Relaxed crystal structures

Sr2FeO3F (P4/nmm), relaxed in r2SCAN+U+rVV10:
{"group": "P4/nmm", "origin": 2, "cell": {"a": 3.85, "c": 13.101}, "sites": [["Sr", "2c", 0.25, 0.25, 0.1046], ["Sr", "2c", 0.25, 0.25, 0.3776], ["Fe", "2c", 0.25, 0.25, 0.7715], ["O", "2c", 0.25, 0.25, 0.9176], ["O", "4f", 0.75, 0.25, 0.2549], ["F", "2c", 0.25, 0.25, 0.5662]]}

Mn2FeO3F (Ima2), relaxed in r2SCAN+U+rVV10:
{"group": "Ima2", "cell": {"a": 6.179, "b": 8.905, "c": 6.001}, "sites": [["Mn", "4b", 0.25, 0.146, 0.01], ["Mn", "4a", 0, 0, 0.477], ["Fe", "4b", 0.25, 0.7723, 0.2289], ["O", "8c", 0.9692, 0.2612, -0.0085], ["O", "4b", 0.25, 0.988, 0.2454], ["F", "4b", 0.25, 0.9903, 0.7459]]}

Co2FeO3F (Ima2), relaxed in r2SCAN+U+rVV10:
{"group": "Ima2", "cell": {"a": 6.001, "b": 8.622, "c": 5.948}, "sites": [["Co", "4b", 0.25, 0.1445, 0.01], ["Co", "4a", 0, 0, 0.4807], ["Fe", "4b", 0.25, 0.7716, 0.2353], ["O", "8c", 0.9736, 0.2617, 0.9917], ["O", "4b", 0.25, 0.9949, 0.2497], ["F", "4b", 0.25, 0.9927, 0.7412]]}

Ni2FeO3F (C2/m), relaxed in r2SCAN+U+rVV10:
{"group": "C2/m", "cell": {"a": 9.832, "b": 2.968, "c": 10.302, "beta": 105.72}, "sites": [["Ni", "2a", 0, 0, 0], ["Ni", "2c", 0, 0, 0.5], ["Ni", "4i", 0.2361, 0, 0.3684], ["Fe", "4i", 0.4683, 0, 0.2451], ["F", "4i", 0.376, 0, 0.0438], ["O", "4i", 0.0782, 0, 0.2], ["O", "4i", 0.86, 0, 0.314], ["O", "4i", 0.6183, 0, 0.4366]]}

Co2FeO3F (C2/m), relaxed in r2SCAN+U+rVV10:
{"group": "C2/m", "cell": {"a": 10.464, "b": 5.976, "c": 6.008, "beta": 125.5}, "sites": [["Co", "4i", 0.3878, 0, 0.6761], ["Co", "4e", 0.25, 0.25, 0], ["Fe", "2a", 0, 0, 0], ["Fe", "2c", 0, 0, 0.5], ["F", "4i", 0.2433, 0, 0.2565], ["O", "4i", 0.2362, 0, 0.7609], ["O", "8j", 0.0084, 0.2256, 0.766]]}
